Relaxed structures from a DFT study of a free-standing (011) film of 8 cation layers cut from polar orthorhombic (Pca21) HfO2; polar axis c, 1×2 cell, with 3 × (OH⁻ added on the positive face and H⁺ added on the negative face) per 74 Å² cell

They can include metastable forms, forms that only their symmetry keeps from distorting, and reference structures, such as a clean host or a free molecule. Many lattices were held, and may come from another functional. Learned potentials proposed many of the starting structures, and made any amorphous part.

A film (6 H, 32 Hf and 67 O atoms), relaxed in r2SCAN+rVV10:
105
Lattice="5.2247 0 0 0 14.2169 0 0 0 31.7" pbc="T T F"
H 5.119 10.392 6.993
H 0.866 6.206 7.434
H 5.192 12.748 7.683
O 5.149 10.95 7.771
O 0.375 6.851 7.941
O 5.129 13.633 8.085
O 3.976 8.723 9.548
O 4.02 1.72 9.699
Hf 5.062 10.524 9.68
Hf 0.089 0.136 9.842
O 1.331 1.814 9.768
Hf 0.206 7.34 9.812
O 1.307 9.083 9.871
O 3.523 4.348 10.209
O 0.866 5.243 10.225
Hf 0.023 3.361 10.296
O 3.259 11.166 10.339
O 0.695 12.25 10.465
Hf 2.731 1.647 11.294
O 3.952 6.926 11.315
Hf 2.823 8.905 11.293
O 3.831 13.976 11.311
Hf 2.472 5.375 11.504
Hf 2.391 12.365 11.62
O 1.255 0.181 11.697
O 1.374 7.3 11.654
O 4.68 9.644 11.905
O 4.458 2.61 12.038
O 1.645 3.349 11.983
O 1.991 10.404 12.498
O 3.902 5.089 13.137
Hf 5.054 7.04 13.149
O 3.898 12.262 13.19
Hf 5.005 14.134 13.213
O 1.295 5.436 13.446
Hf 0.168 10.657 13.422
Hf 0.185 3.588 13.528
O 3.259 7.993 13.53
O 1.247 12.601 13.51
O 3.201 0.921 13.555
O 0.642 1.541 14.177
O 0.612 8.61 14.213
O 3.946 3.328 15.007
Hf 2.802 5.217 14.964
O 3.95 10.487 14.974
Hf 2.776 12.326 14.996
Hf 2.451 8.887 15.087
Hf 2.433 1.702 15.202
O 4.604 6.244 15.237
O 1.376 3.655 15.306
O 1.349 10.795 15.301
O 4.533 13.47 15.322
O 2.012 6.861 15.854
O 1.95 13.968 15.948
O 3.898 8.682 16.679
O 3.839 1.579 16.837
Hf 5.033 3.401 16.846
Hf 0.205 7.107 16.808
Hf 5.067 10.524 16.79
O 1.271 8.98 17.026
Hf 0.15 14.196 16.975
O 1.218 1.871 17.147
O 3.267 4.535 17.063
O 3.278 11.629 17.095
O 0.655 5.096 17.629
O 0.632 12.207 17.652
O 3.963 6.851 18.365
Hf 2.805 8.773 18.476
O 3.946 13.999 18.58
Hf 2.752 1.641 18.659
Hf 2.419 5.252 18.667
Hf 2.401 12.385 18.705
O 1.405 7.167 18.765
O 1.348 0.062 18.916
O 4.489 2.871 18.932
O 4.597 9.813 18.861
O 1.941 10.38 19.419
O 1.914 3.361 19.513
Hf 5.065 6.982 20.08
O 3.863 12.132 20.272
O 3.816 5.282 20.421
Hf 5.023 14.03 20.394
O 3.339 8.095 20.454
Hf 0.154 10.542 20.619
O 3.3 1.009 20.678
Hf 0.073 3.465 20.685
O 1.087 5.442 20.72
O 1.221 12.438 20.657
O 0.639 1.498 21.215
O 0.691 8.478 21.152
Hf 2.594 5.077 22.042
Hf 2.756 12.047 22.01
O 3.799 3.373 22.135
Hf 2.489 8.727 22.085
O 3.915 10.263 22.108
Hf 2.401 1.806 22.306
O 1.461 10.538 22.403
O 4.479 13.294 22.396
O 1.328 3.586 22.482
O 2.697 6.878 22.914
H 0.032 13.366 22.976
O 1.893 13.716 22.996
H 2.308 13.98 23.837
O 2.892 1.483 24.219
H 3.501 2.039 24.707

A film (6 H, 32 Hf and 67 O atoms), relaxed in r2SCAN+rVV10:
105
Lattice="5.2247 0 0 0 14.2169 0 0 0 31.7" pbc="T T F"
H 4.556 10.636 7.025
H 0.113 7.137 7.126
O 5.095 10.955 7.749
H 0.026 12.759 7.681
O 0.359 6.718 7.951
O 5.207 13.665 8.037
O 3.967 8.721 9.512
O 4.015 1.723 9.661
O 1.327 1.827 9.746
Hf 5.054 10.525 9.668
Hf 0.094 0.151 9.809
Hf 0.188 7.332 9.792
O 1.298 9.071 9.834
O 3.507 4.349 10.186
O 0.842 5.255 10.239
Hf 0.013 3.375 10.252
O 3.247 11.167 10.303
O 0.693 12.252 10.426
Hf 2.731 1.656 11.264
O 3.947 6.936 11.295
Hf 2.813 8.905 11.264
O 3.832 13.979 11.279
Hf 2.466 5.378 11.487
O 1.377 7.311 11.645
Hf 2.387 12.372 11.59
O 1.258 0.18 11.664
O 4.673 9.662 11.864
O 4.466 2.614 11.999
O 1.656 3.351 11.969
O 1.983 10.408 12.462
O 3.901 5.093 13.114
Hf 5.055 7.041 13.128
O 3.893 12.265 13.159
Hf 5.003 14.137 13.181
O 1.293 5.438 13.427
Hf 0.164 10.66 13.394
O 3.202 0.928 13.523
Hf 0.186 3.588 13.496
O 3.265 8.009 13.504
O 1.243 12.602 13.478
O 0.641 1.541 14.146
O 0.611 8.617 14.183
Hf 2.801 5.216 14.94
O 3.949 10.492 14.947
O 3.947 3.329 14.979
Hf 2.774 12.329 14.968
Hf 2.45 8.891 15.062
Hf 2.431 1.705 15.172
O 4.601 6.25 15.213
O 1.375 3.654 15.28
O 1.348 10.798 15.273
O 4.531 13.473 15.291
O 2.01 6.865 15.825
O 1.948 13.971 15.918
O 3.897 8.685 16.654
O 3.837 1.58 16.81
Hf 5.032 3.402 16.818
Hf 0.204 7.11 16.784
Hf 5.066 10.527 16.763
Hf 0.147 14.197 16.946
O 3.266 4.537 17.036
O 1.269 8.983 17.001
O 1.216 1.871 17.12
O 3.277 11.633 17.068
O 0.655 5.097 17.601
O 0.631 12.21 17.623
O 3.962 6.853 18.339
Hf 2.804 8.775 18.451
Hf 2.75 1.643 18.632
Hf 2.418 5.253 18.641
O 3.945 14 18.554
O 1.404 7.168 18.739
Hf 2.4 12.386 18.679
O 4.595 9.817 18.835
O 1.347 0.063 18.889
O 4.486 2.874 18.905
O 1.94 10.382 19.394
O 1.912 3.362 19.486
Hf 5.063 6.983 20.055
O 3.861 12.134 20.246
O 3.813 5.284 20.395
O 3.338 8.097 20.428
Hf 5.022 14.031 20.367
Hf 0.153 10.543 20.593
O 1.219 12.439 20.632
O 3.299 1.011 20.651
Hf 0.071 3.466 20.658
O 1.084 5.443 20.695
O 0.689 8.479 21.127
O 0.638 1.499 21.189
Hf 2.592 5.078 22.017
Hf 2.755 12.049 21.984
O 3.798 3.375 22.109
Hf 2.487 8.729 22.06
O 3.914 10.264 22.083
Hf 2.401 1.807 22.279
O 1.46 10.539 22.379
O 4.478 13.295 22.369
O 1.327 3.586 22.456
O 2.695 6.88 22.889
H 0.028 13.37 22.952
O 1.893 13.72 22.969
H 2.311 13.982 23.809
O 2.9 1.483 24.191
H 3.509 2.042 24.675

A film (6 H, 32 Hf and 67 O atoms), relaxed in r2SCAN+rVV10:
105
Lattice="5.2247 0 0 0 14.2169 0 0 0 31.8" pbc="T T F"
H 5.104 10.39 6.985
H 0.855 6.207 7.439
H 5.202 12.754 7.664
O 5.145 10.949 7.762
O 0.357 6.844 7.949
O 5.142 13.643 8.059
O 3.968 8.717 9.547
O 4.015 1.726 9.684
Hf 5.058 10.516 9.668
Hf 0.087 0.141 9.82
O 1.325 1.822 9.758
Hf 0.196 7.335 9.821
O 1.299 9.077 9.867
O 3.521 4.368 10.202
O 0.862 5.248 10.23
Hf 0.015 3.369 10.285
O 3.256 11.15 10.335
O 0.693 12.248 10.438
Hf 2.727 1.646 11.28
O 3.944 6.934 11.33
Hf 2.815 8.904 11.292
O 3.827 13.97 11.286
Hf 2.467 5.379 11.511
Hf 2.382 12.36 11.601
O 1.251 0.176 11.674
O 1.366 7.303 11.665
O 4.672 9.63 11.915
O 4.448 2.622 12.023
O 1.644 3.351 11.976
O 1.977 10.404 12.488
O 3.895 5.101 13.147
Hf 5.043 7.046 13.167
O 3.895 12.248 13.168
Hf 5.004 14.126 13.187
Hf 0.162 10.647 13.426
O 3.202 0.908 13.528
Hf 0.18 3.594 13.516
O 1.287 5.443 13.457
O 1.243 12.593 13.487
O 3.248 8.002 13.557
O 0.639 1.533 14.149
O 0.603 8.616 14.238
O 3.943 3.323 14.984
Hf 2.798 5.221 14.983
O 3.938 10.486 14.987
Hf 2.769 12.319 14.966
Hf 2.439 8.879 15.118
Hf 2.434 1.706 15.171
O 1.372 3.643 15.288
O 4.585 6.26 15.256
O 1.34 10.802 15.314
O 4.546 13.442 15.293
O 1.996 6.867 15.889
O 1.956 13.957 15.903
O 3.868 8.708 16.733
O 3.855 1.545 16.782
Hf 5.042 3.379 16.826
Hf 5.043 10.541 16.802
Hf 0.176 7.118 16.852
Hf 0.17 14.177 16.921
O 1.239 1.838 17.104
O 3.263 4.482 17.055
O 1.243 9.016 17.08
O 3.279 11.689 17.095
O 0.624 5.073 17.6
O 0.663 12.206 17.689
O 3.93 6.874 18.39
Hf 2.757 8.757 18.532
O 3.984 13.978 18.546
Hf 2.787 1.637 18.61
Hf 2.399 5.289 18.635
O 1.346 7.165 18.736
Hf 2.443 12.369 18.731
O 1.398 0.044 18.907
O 4.558 2.732 18.913
O 4.5 9.932 18.883
O 1.935 3.276 19.466
O 1.942 10.473 19.517
O 3.843 5.096 20.206
Hf 5.019 6.902 20.179
Hf 5.085 14.098 20.288
O 1.22 5.409 20.544
O 3.225 7.978 20.475
O 3.876 12.279 20.466
Hf 0.126 3.531 20.619
Hf 0.092 10.558 20.629
O 3.345 0.963 20.708
O 1.125 12.527 20.884
O 0.649 8.555 20.968
O 0.682 1.496 21.25
Hf 2.734 5.225 21.986
O 3.82 10.14 22.041
O 3.91 3.434 22.137
Hf 2.312 8.624 22.094
Hf 2.67 11.819 22.079
Hf 2.463 2.005 22.194
O 4.533 6.391 22.259
O 1.421 3.72 22.397
O 1.313 10.413 22.482
H 0.087 6.457 22.839
O 1.996 6.861 22.951
O 3.291 12.991 23.464
H 3.055 13.824 23.919
O 2.531 1.209 24.007
H 2.143 1.547 24.815

A film (6 H, 32 Hf and 67 O atoms), relaxed in r2SCAN+rVV10:
105
Lattice="5.2247 0 0 0 14.2169 0 0 0 31.8" pbc="T T F"
H 0.483 10.497 7.022
H 5.112 7.085 7.148
O 0.014 10.936 7.732
H 0.012 12.733 7.658
O 0.294 6.723 7.935
O 5.153 13.631 8.03
O 3.963 8.71 9.51
O 4.022 1.73 9.636
Hf 5.064 10.515 9.645
O 1.333 1.828 9.717
Hf 0.094 0.148 9.783
Hf 0.181 7.32 9.79
O 1.295 9.058 9.825
Hf 0.02 3.379 10.229
O 3.521 4.367 10.176
O 0.858 5.258 10.219
O 3.254 11.178 10.25
O 0.687 12.247 10.42
Hf 2.737 1.656 11.235
O 3.837 13.98 11.246
O 3.954 6.938 11.303
Hf 2.814 8.894 11.256
Hf 2.471 5.379 11.484
Hf 2.393 12.365 11.549
O 1.265 0.179 11.63
O 1.38 7.306 11.647
O 1.662 3.353 11.945
O 4.671 9.664 11.852
O 4.468 2.62 11.973
O 1.984 10.41 12.429
O 3.902 5.1 13.114
Hf 5.056 7.041 13.138
O 3.903 12.253 13.121
Hf 5.014 14.129 13.141
O 1.295 5.439 13.426
Hf 0.172 10.657 13.376
O 1.253 12.595 13.444
O 3.214 0.913 13.488
Hf 0.189 3.588 13.473
O 3.267 8.021 13.512
O 0.649 1.532 14.109
O 0.617 8.624 14.185
O 3.955 3.322 14.946
Hf 2.807 5.217 14.948
O 3.951 10.491 14.941
Hf 2.779 12.323 14.921
Hf 2.445 1.706 15.13
Hf 2.45 8.885 15.076
O 1.382 3.64 15.249
O 4.592 6.268 15.218
O 4.557 13.443 15.249
O 1.353 10.805 15.268
O 2.004 6.872 15.843
O 1.966 13.958 15.863
O 3.864 1.546 16.743
O 3.879 8.712 16.69
Hf 5.053 3.378 16.786
Hf 0.188 7.121 16.813
Hf 5.054 10.544 16.756
Hf 0.179 14.178 16.879
O 3.274 4.484 17.016
O 1.254 9.019 17.037
O 1.248 1.838 17.064
O 3.289 11.689 17.051
O 0.634 5.076 17.557
O 0.672 12.207 17.646
O 3.94 6.876 18.349
Hf 2.769 8.76 18.489
O 3.992 13.979 18.504
Hf 2.796 1.638 18.57
Hf 2.408 5.291 18.595
O 1.357 7.168 18.695
Hf 2.453 12.371 18.686
O 4.511 9.935 18.839
O 1.406 0.045 18.865
O 4.567 2.733 18.872
O 1.943 3.278 19.423
O 1.952 10.475 19.475
Hf 5.029 6.905 20.138
O 3.853 5.099 20.165
Hf 5.093 14.1 20.246
O 3.236 7.983 20.432
O 3.886 12.278 20.418
O 1.229 5.41 20.502
Hf 0.136 3.532 20.577
Hf 0.103 10.56 20.585
O 3.353 0.964 20.665
O 1.134 12.529 20.842
O 0.66 8.558 20.925
O 0.691 1.497 21.21
Hf 2.744 5.225 21.944
O 3.831 10.144 22
Hf 2.683 11.822 22.032
O 3.919 3.433 22.093
Hf 2.322 8.628 22.051
Hf 2.472 2.005 22.154
O 4.544 6.392 22.217
O 1.431 3.721 22.356
O 1.325 10.417 22.439
H 0.097 6.459 22.796
O 2.006 6.863 22.906
O 3.324 13.009 23.397
H 3.081 13.832 23.868
O 2.537 1.212 23.969
H 2.152 1.55 24.778

A film (6 H, 32 Hf and 67 O atoms), relaxed in r2SCAN+rVV10:
105
Lattice="5.2247 0 0 0 14.2169 0 0 0 31.3" pbc="T T F"
H 4.553 3.518 6.981
H 0.071 0.02 7.102
H 0.013 5.661 7.631
O 5.081 3.853 7.705
O 0.336 13.821 7.922
O 5.196 6.567 7.986
O 3.961 1.612 9.474
Hf 5.05 3.412 9.621
O 4.008 8.843 9.618
O 1.321 8.948 9.706
Hf 0.179 0.224 9.765
O 1.29 1.962 9.789
Hf 0.089 7.271 9.757
O 3.506 11.493 10.142
Hf 0.003 10.502 10.202
O 0.841 12.377 10.21
O 3.245 4.035 10.273
O 0.693 5.144 10.364
Hf 2.804 1.804 11.224
O 3.829 6.865 11.219
Hf 2.728 8.77 11.221
O 3.94 14.064 11.277
Hf 2.378 5.259 11.538
Hf 2.464 12.503 11.46
O 1.371 0.215 11.618
O 1.255 7.285 11.61
O 4.667 2.527 11.849
O 4.457 9.754 11.944
O 1.663 10.472 11.932
O 1.968 3.299 12.418
O 3.89 5.136 13.101
Hf 5.003 7.017 13.117
O 3.897 12.233 13.091
Hf 5.044 14.17 13.113
Hf 0.16 3.536 13.369
O 1.24 5.481 13.42
O 3.208 8.036 13.441
Hf 0.181 10.72 13.443
O 1.286 12.572 13.404
O 3.25 0.899 13.52
O 0.635 8.65 14.073
O 0.609 1.518 14.178
O 3.938 3.372 14.933
Hf 2.768 5.203 14.903
O 3.941 10.453 14.913
Hf 2.798 12.35 14.925
Hf 2.436 1.77 15.079
Hf 2.435 8.831 15.081
O 4.549 6.327 15.212
O 1.374 10.767 15.215
O 4.586 13.383 15.217
O 1.337 3.693 15.26
O 1.963 6.861 15.806
O 1.991 13.986 15.852
O 3.862 1.605 16.708
O 3.874 8.659 16.679
Hf 5.046 10.51 16.75
Hf 0.172 0.009 16.825
Hf 5.035 3.439 16.755
Hf 0.184 7.073 16.826
O 1.229 1.907 17.046
O 3.269 4.58 17.029
O 1.242 8.958 17.009
O 3.259 11.606 16.997
O 0.629 12.197 17.546
O 0.67 5.104 17.622
O 3.986 6.842 18.428
O 3.934 13.983 18.378
Hf 2.749 1.661 18.498
Hf 2.8 8.764 18.481
Hf 2.397 12.393 18.593
O 1.342 0.06 18.729
Hf 2.44 5.241 18.685
O 1.413 7.154 18.802
O 4.56 9.885 18.804
O 4.462 2.9 18.851
O 1.902 3.359 19.447
O 1.927 10.378 19.39
Hf 5.094 6.967 20.15
O 3.823 12.194 20.187
Hf 5.013 14.009 20.173
O 3.232 0.904 20.447
O 3.827 5.25 20.507
O 3.365 8.141 20.469
O 1.208 12.489 20.513
Hf 0.071 3.506 20.602
Hf 0.112 10.624 20.555
O 1.11 5.437 20.818
O 0.612 1.481 20.956
O 0.664 8.58 21.117
Hf 2.291 1.556 22.038
O 3.77 3.099 21.984
Hf 2.46 8.957 21.995
Hf 2.711 12.268 21.959
O 3.893 10.427 22.072
Hf 2.667 4.821 22.189
O 4.538 13.423 22.231
O 1.431 10.726 22.34
O 1.306 3.39 22.444
H 0.077 13.528 22.822
O 2.011 13.974 22.864
O 2.533 7.152 22.975
H 2.979 6.875 23.792
O 3.556 5.117 23.966
H 4.138 4.441 24.319

A film (6 H, 32 Hf and 67 O atoms), relaxed in r2SCAN+rVV10:
105
Lattice="5.2247 0 0 0 14.2169 0 0 0 31.2" pbc="T T F"
H 4.99 0.04 7.001
O 0.201 13.839 7.744
H 3.861 5.393 8.524
H 1.822 5.315 8.744
O 4.801 5.278 8.736
O 2.021 6.07 9.306
O 4.125 8.708 9.329
O 3.925 1.624 9.373
O 1.379 8.896 9.464
Hf 0.129 0.181 9.623
O 1.233 1.948 9.711
Hf 0.183 7.183 9.682
Hf 4.944 3.33 9.884
Hf 0.067 10.428 10.022
O 3.461 11.214 10.027
O 0.842 12.31 9.971
O 3.077 3.796 10.479
Hf 2.801 8.796 10.969
O 3.881 13.945 11.039
O 3.934 6.907 11.104
Hf 2.739 1.661 11.225
O 0.567 4.541 11.223
Hf 2.451 12.402 11.3
O 1.314 0.099 11.444
O 1.257 7.299 11.435
Hf 2.419 5.401 11.464
O 1.648 10.392 11.725
O 4.676 2.256 11.835
O 4.542 9.608 11.752
O 2.052 2.816 12.793
O 3.91 12.105 12.861
O 3.858 5.183 12.961
Hf 4.999 7.055 13.038
Hf 5.036 14.055 12.999
Hf 0.2 3.616 13.167
O 1.305 12.463 13.186
O 1.33 5.559 13.322
O 3.194 8.028 13.303
Hf 0.179 10.645 13.301
O 3.176 0.553 13.377
O 0.652 8.629 13.956
O 0.495 1.246 14.279
O 3.969 3.404 14.702
Hf 2.414 1.787 14.758
Hf 2.784 5.215 14.801
O 3.946 10.387 14.753
Hf 2.803 12.304 14.762
Hf 2.456 8.818 14.987
O 4.661 13.144 15.024
O 1.294 3.736 15.053
O 4.57 6.352 15.071
O 1.379 10.728 15.055
O 1.982 6.859 15.719
O 2.063 13.894 15.736
O 3.877 1.611 16.393
Hf 0.195 0.04 16.516
Hf 5.059 3.434 16.537
O 3.868 8.64 16.576
Hf 5.041 10.496 16.616
O 1.279 1.936 16.75
Hf 0.192 7.078 16.729
O 3.236 11.531 16.832
O 3.284 4.562 16.854
O 1.25 8.952 16.896
O 0.683 5.101 17.448
O 0.607 12.167 17.392
O 3.926 13.987 18.075
Hf 2.769 1.661 18.166
O 4.001 6.846 18.328
O 1.313 0.095 18.438
Hf 2.802 8.755 18.413
Hf 2.378 12.437 18.365
Hf 2.461 5.255 18.507
O 4.557 2.815 18.589
O 1.411 7.136 18.688
O 4.566 9.835 18.682
O 1.973 3.365 19.225
O 1.947 10.404 19.254
Hf 4.956 14.047 19.908
O 3.844 12.224 19.954
O 3.247 1.02 20.059
Hf 5.108 6.948 20.069
O 3.911 5.13 20.258
O 1.192 12.568 20.325
Hf 0.173 3.361 20.355
Hf 0.139 10.645 20.386
O 3.355 8.05 20.459
O 0.743 1.38 20.725
O 1.167 5.37 20.701
O 0.673 8.588 20.979
Hf 2.734 12.29 21.716
Hf 2.495 1.364 21.811
O 3.921 2.967 21.804
Hf 2.739 4.596 21.868
Hf 2.448 9.081 21.939
O 3.892 10.568 21.881
O 4.013 13.896 21.989
O 1.446 3.166 22.225
O 1.378 10.804 22.153
H 0.643 13.847 22.753
O 1.622 13.885 22.759
O 3.369 5.535 23.488
O 2.518 8.084 23.576
H 2.862 7.197 23.777
H 3.927 5.216 24.199

A film (6 H, 32 Hf and 67 O atoms), relaxed in r2SCAN+rVV10:
105
Lattice="5.2247 0 0 0 14.2169 0 0 0 31.8" pbc="T T F"
H 0.071 0.149 7.016
H 4.985 5.114 7.499
H 4.44 7.401 7.483
O 5.002 4.153 7.685
O 0.248 13.91 7.84
O 4.977 6.831 8.04
O 4.132 1.862 9.479
O 1.403 2.092 9.498
Hf 0.056 3.646 9.498
Hf 0.249 0.353 9.666
O 4.028 8.916 9.791
Hf 0.143 7.353 9.921
O 1.355 8.992 9.873
O 1.017 5.403 10.107
O 3.567 11.609 10.164
O 0.889 12.496 10.183
Hf 0.037 10.594 10.312
O 3.615 4.099 10.624
Hf 2.843 2.044 11.027
O 3.965 14.212 11.181
O 3.933 6.907 11.404
Hf 2.775 8.828 11.419
Hf 2.501 12.648 11.429
O 1.463 0.441 11.464
Hf 2.391 5.351 11.698
O 1.315 7.309 11.805
O 1.508 3.44 11.968
O 1.679 10.607 11.969
O 4.456 9.905 12.053
O 4.256 2.18 12.531
Hf 5.077 0.204 12.966
O 3.992 12.394 13.084
O 3.86 5.086 13.317
O 1.282 12.796 13.319
Hf 5.045 7.056 13.37
Hf 0.225 10.879 13.512
Hf 0.192 3.513 13.582
O 1.278 5.446 13.564
O 3.267 8.115 13.574
O 0.995 1.576 14.017
O 0.695 8.769 14.138
O 3.613 0.336 14.367
Hf 2.845 12.587 14.844
O 3.92 10.543 14.956
O 3.996 3.271 15.194
Hf 2.812 5.222 15.177
Hf 2.461 8.938 15.224
O 1.455 10.959 15.213
Hf 2.468 1.693 15.417
O 1.37 3.662 15.408
O 4.58 6.397 15.382
O 1.959 6.938 15.925
O 1.729 13.938 15.901
O 4.351 12.673 16.187
Hf 5.062 10.692 16.746
O 3.947 8.727 16.826
O 3.911 1.417 16.991
Hf 5.084 3.412 17.041
Hf 0.208 7.169 17.074
O 1.247 9.112 17.08
O 1.31 1.842 17.219
O 3.336 4.641 17.216
Hf 0.213 14.06 17.236
O 0.704 5.153 17.735
O 0.976 12.073 17.74
O 3.622 10.819 18.163
O 3.956 7.008 18.721
Hf 2.802 8.904 18.657
Hf 2.812 1.602 18.792
O 3.983 13.749 18.764
Hf 2.457 5.366 18.89
O 1.41 7.293 18.945
O 4.567 2.759 19
O 1.377 14.196 19.003
Hf 2.445 12.209 19.104
O 1.965 3.353 19.509
O 1.603 10.266 19.635
O 3.996 5.082 20.411
O 4.027 9.013 20.387
Hf 5.105 13.929 20.543
Hf 5.026 7.065 20.562
O 3.357 0.914 20.71
O 3.95 12.024 20.67
Hf 0.187 3.504 20.759
O 1.26 5.47 20.866
O 1.371 12.458 20.914
O 0.746 1.45 21.153
Hf 0.25 10.437 21.215
O 1.011 8.423 21.577
O 3.625 6.972 22.054
O 3.899 3.179 22.194
Hf 2.803 4.938 22.231
Hf 2.404 1.619 22.287
Hf 2.875 12.243 22.427
O 1.416 3.449 22.497
Hf 2.787 8.851 22.566
O 4.683 13.474 22.595
O 4.08 10.474 22.747
O 1.618 10.671 22.703
H 0.239 13.622 23.159
O 2.146 14.046 23.156
O 2.7 5.462 24.146
O 2.544 8.238 24.355
H 2.63 7.286 24.551
H 2.21 4.938 24.784
